Relaxed structures: P3m1 CuScS2(11-20) on P4/nmm ThOS(001)

2 cells of CuScS2(11-20) on 5 of ThOS(001), with [1-10-1] along [120]; the film is strained by +4.8% and −2.8% in the plane and −0.5% along its normal. The learned potential PET-MAD placed the film on the substrate, for up to three pairs of terminations. DFT then relaxed up to 6 Å on each side of the interface, with the rest of the substrate held and the rest of the film rigid, and the same atoms of each slab alone.

The interface (24 Cu, 40 O, 88 S, 24 Sc and 40 Th atoms), relaxed in r2SCAN+rVV10:
216
Lattice="3.9669 7.9338 0 -7.9338 3.9669 0 0 0 61.44" pbc="T T F"
S -5.957 3.97 6.752
S -1.99 3.97 6.752
S 1.977 3.97 6.752
S -1.99 7.937 6.752
S 1.977 7.937 6.752
Th -0.001 1.981 7.881
Th -3.968 5.948 7.881
Th -0.001 5.948 7.881
Th -3.968 9.915 7.881
Th -0.001 9.915 7.881
O -1.981 1.984 9.212
O -7.931 3.967 9.211
O -3.965 3.967 9.211
O 0.002 3.967 9.211
O -5.948 5.951 9.212
O -1.981 5.951 9.212
O 1.986 5.951 9.212
O -3.965 7.934 9.211
O 0.002 7.934 9.211
O -1.981 9.918 9.212
Th -5.95 3.969 10.553
Th -1.983 3.969 10.553
Th 1.984 3.969 10.553
Th -1.983 7.935 10.553
Th 1.984 7.935 10.553
S -3.967 1.983 11.639
S 0 1.983 11.639
S -3.967 5.95 11.639
S 0 5.95 11.639
S -3.967 9.917 11.639
S -5.95 3.967 13.516
S -1.983 3.967 13.516
S 1.983 3.967 13.516
S -1.983 7.934 13.516
S 1.983 7.934 13.516
Th -3.967 1.983 14.603
Th 0 1.983 14.603
Th -3.967 5.95 14.603
Th 0 5.95 14.603
Th -3.967 9.917 14.603
O 0 0 15.954
O -1.983 1.983 15.954
O -3.967 3.967 15.954
O 0 3.967 15.954
O -5.95 5.95 15.954
O -1.983 5.95 15.954
O 1.983 5.95 15.954
O -3.967 7.934 15.954
O 0 7.934 15.954
O -1.983 9.917 15.954
Th -5.95 3.967 17.305
Th -1.983 3.967 17.305
Th 1.983 3.967 17.305
Th -1.983 7.934 17.305
Th 1.983 7.934 17.305
S -3.967 1.983 18.392
S 0 1.983 18.392
S -3.967 5.95 18.392
S 0 5.95 18.392
S -3.967 9.917 18.392
S -5.95 3.967 20.269
S -1.983 3.967 20.269
S 1.983 3.967 20.269
S -1.983 7.934 20.269
S 1.983 7.934 20.269
Th -3.967 1.983 21.356
Th 0 1.983 21.356
Th -3.967 5.95 21.356
Th 0 5.95 21.356
Th -3.967 9.917 21.356
O 0 0 22.707
O -1.983 1.983 22.707
O -3.967 3.967 22.707
O 0 3.967 22.707
O -5.95 5.95 22.707
O -1.983 5.95 22.707
O 1.983 5.95 22.707
O -3.967 7.934 22.707
O 0 7.934 22.707
O -1.983 9.917 22.707
Th -5.95 3.967 24.058
Th -1.983 3.967 24.058
Th 1.983 3.967 24.058
Th -1.983 7.934 24.058
Th 1.983 7.934 24.058
S -3.967 1.983 25.145
S 0 1.983 25.145
S -3.967 5.95 25.145
S 0 5.95 25.145
S -3.967 9.917 25.145
S -5.95 3.967 27.022
S -1.983 3.967 27.022
S 1.983 3.967 27.022
S -1.983 7.934 27.022
S 1.983 7.934 27.022
Th 0.001 2.015 28.104
Th -0.008 5.946 28.119
Th -3.98 5.951 28.107
Th -3.957 9.908 28.107
Th 0.005 9.9 28.096
O -0.02 0.054 29.436
O -0.019 3.99 29.439
O -5.954 5.962 29.423
O 2.004 5.968 29.448
O 0.01 7.917 29.431
O -1.965 9.903 29.388
O -1.987 1.989 29.537
O -3.953 3.931 29.468
O -2.026 5.928 29.487
O -3.968 7.913 29.481
Th -5.965 3.959 30.71
Th -1.975 3.985 30.832
Th -2.007 7.901 30.84
Th 1.973 7.899 30.776
Th 2.008 4.023 30.868
S -3.84 10.029 31.826
S 0.094 2.196 31.924
S 0.011 5.964 31.886
S -0.127 9.727 31.911
S -4.135 5.807 31.961
S -5.574 8.594 34.008
S -2.205 7.251 34.079
Cu -3.648 5.42 34.285
Sc 0.927 2.65 34.429
S -3.063 3.251 34.409
S -0.478 0.581 34.476
Sc -0.696 9.245 34.456
Cu 2.199 6.706 34.772
Cu -1.145 6.193 35.879
Sc -3.883 8.011 35.859
S -5.221 5.753 36.008
S -0.293 4.019 36.109
S 0.603 7.795 36.082
S -2.297 10.017 36.142
Sc -1.842 2.017 36.163
Cu -6.947 4.228 36.177
Cu -4.033 5.167 37.947
S -2.347 6.777 37.867
Cu 1.931 7.169 37.901
S -5.242 8.984 37.872
S -0.342 0.842 38.002
S -3.314 3.009 38.004
Sc 1.143 3.022 37.958
Sc -0.87 8.917 37.99
Sc -1.851 2.014 39.779
S -0.314 4.015 39.778
Cu -7.001 4.197 39.78
S -5.3 5.785 39.78
Cu -1.051 6.181 39.78
S 0.65 7.769 39.78
Sc -3.834 7.965 39.779
S -2.297 9.965 39.778
S -0.342 0.827 41.634
S -3.289 3.023 41.632
Sc 1.125 3.006 41.633
Cu -4.026 5.189 41.633
S -2.325 6.777 41.634
Cu 1.925 7.173 41.633
S -5.273 8.973 41.632
Sc -0.859 8.956 41.633
Sc -1.851 2.014 43.487
S -0.314 4.015 43.485
Cu -7.001 4.197 43.487
S -5.3 5.785 43.487
Cu -1.051 6.181 43.487
S 0.65 7.769 43.487
Sc -3.834 7.965 43.487
S -2.297 9.965 43.485
S -0.342 0.827 45.341
S -3.289 3.023 45.339
Sc 1.125 3.006 45.34
Cu -4.026 5.189 45.341
S -2.325 6.777 45.341
Cu 1.925 7.173 45.341
S -5.273 8.973 45.339
Sc -0.859 8.956 45.34
Sc -1.851 2.014 47.194
S -0.314 4.015 47.192
Cu -7.001 4.197 47.194
S -5.3 5.785 47.194
Cu -1.051 6.181 47.194
S 0.65 7.769 47.194
Sc -3.834 7.965 47.194
S -2.297 9.965 47.192
S -0.342 0.827 49.048
S -3.289 3.023 49.046
Sc 1.125 3.006 49.047
Cu -4.026 5.189 49.048
S -2.325 6.777 49.048
Cu 1.925 7.173 49.048
S -5.273 8.973 49.046
Sc -0.859 8.956 49.047
Sc -1.856 2.012 50.834
Sc -3.839 7.963 50.834
S -0.299 3.992 50.897
Cu -6.965 4.164 50.885
S -5.312 5.801 50.884
Cu -1.014 6.148 50.885
S 0.638 7.785 50.884
S -2.283 9.942 50.897
S -3.335 3.056 52.68
S -5.319 9.006 52.68
S -0.323 0.795 52.756
Cu -4.11 5.212 52.83
S -2.306 6.745 52.756
Cu 1.84 7.196 52.83
Sc 1.09 3.015 52.908
Sc -0.893 8.966 52.908
Cu -6.442 4.072 54.031
Cu -0.491 6.056 54.031
Sc -1.868 1.998 54.301
Sc -3.851 7.949 54.301
S -0.428 3.924 54.695
S -5.28 5.926 54.667
S 0.67 7.909 54.667
S -2.411 9.875 54.695

The strained slab of P3m1 CuScS2(11-20) alone (24 Cu, 48 S and 24 Sc atoms), relaxed in r2SCAN+rVV10:
96
Lattice="3.9669 7.9338 0 -7.9338 3.9669 0 0 0 33.6" pbc="T T F"
S -0.337 0.963 6.542
S -3.424 2.941 6.543
S -2.32 6.914 6.542
S -5.407 8.891 6.543
Sc 1.102 2.969 6.913
Sc -0.882 8.919 6.913
Cu -3.465 5.081 7.176
Cu 2.485 7.064 7.176
Sc -1.9 2.02 8.324
Sc -3.884 7.97 8.324
Cu -7.09 4.212 8.363
Cu -1.139 6.195 8.363
S -0.36 4.043 8.524
S -5.291 5.751 8.461
S 0.66 7.734 8.461
S -2.344 9.993 8.524
S -0.36 0.839 10.319
S -3.286 3.002 10.317
Cu -4.002 5.159 10.333
S -2.344 6.789 10.319
Cu 1.949 7.142 10.333
S -5.269 8.953 10.317
Sc 1.119 2.991 10.384
Sc -0.864 8.942 10.384
Sc -1.861 2.012 12.165
S -0.325 4.012 12.163
Cu -7.012 4.195 12.165
S -5.311 5.783 12.165
Cu -1.061 6.178 12.165
S 0.639 7.766 12.165
Sc -3.845 7.962 12.165
S -2.308 9.962 12.163
S -0.352 0.824 14.019
S -3.3 3.02 14.017
Sc 1.114 3.003 14.018
Cu -4.037 5.186 14.019
S -2.336 6.774 14.019
Cu 1.914 7.17 14.019
S -5.284 8.971 14.017
Sc -0.87 8.954 14.018
Sc -1.861 2.012 15.872
S -0.325 4.012 15.87
Cu -7.012 4.195 15.872
S -5.311 5.783 15.872
Cu -1.061 6.178 15.872
S 0.639 7.766 15.872
Sc -3.845 7.962 15.872
S -2.308 9.962 15.87
S -0.352 0.824 17.726
S -3.3 3.02 17.724
Sc 1.114 3.003 17.725
Cu -4.037 5.186 17.726
S -2.336 6.774 17.726
Cu 1.914 7.17 17.726
S -5.284 8.971 17.724
Sc -0.87 8.954 17.725
Sc -1.861 2.012 19.579
S -0.325 4.012 19.577
Cu -7.012 4.195 19.579
S -5.311 5.783 19.579
Cu -1.061 6.178 19.579
S 0.639 7.766 19.579
Sc -3.845 7.962 19.579
S -2.308 9.962 19.577
S -0.352 0.824 21.433
S -3.3 3.02 21.431
Sc 1.114 3.003 21.432
Cu -4.037 5.186 21.433
S -2.336 6.774 21.433
Cu 1.914 7.17 21.433
S -5.284 8.971 21.431
Sc -0.87 8.954 21.432
Sc -1.867 2.009 23.219
Sc -3.85 7.96 23.219
S -0.31 3.989 23.282
Cu -6.975 4.162 23.27
S -5.323 5.799 23.269
Cu -1.025 6.145 23.27
S 0.627 7.782 23.269
S -2.294 9.94 23.282
S -0.334 0.792 25.141
S -3.346 3.053 25.066
S -2.317 6.743 25.141
S -5.33 9.004 25.066
Cu -4.121 5.209 25.215
Cu 1.829 7.193 25.215
Sc 1.079 3.012 25.293
Sc -0.904 8.963 25.293
Cu -6.453 4.069 26.416
Cu -0.502 6.053 26.416
Sc -1.879 1.996 26.686
Sc -3.862 7.946 26.686
S -0.438 3.922 27.08
S -5.291 5.923 27.052
S 0.66 7.906 27.052
S -2.422 9.872 27.08
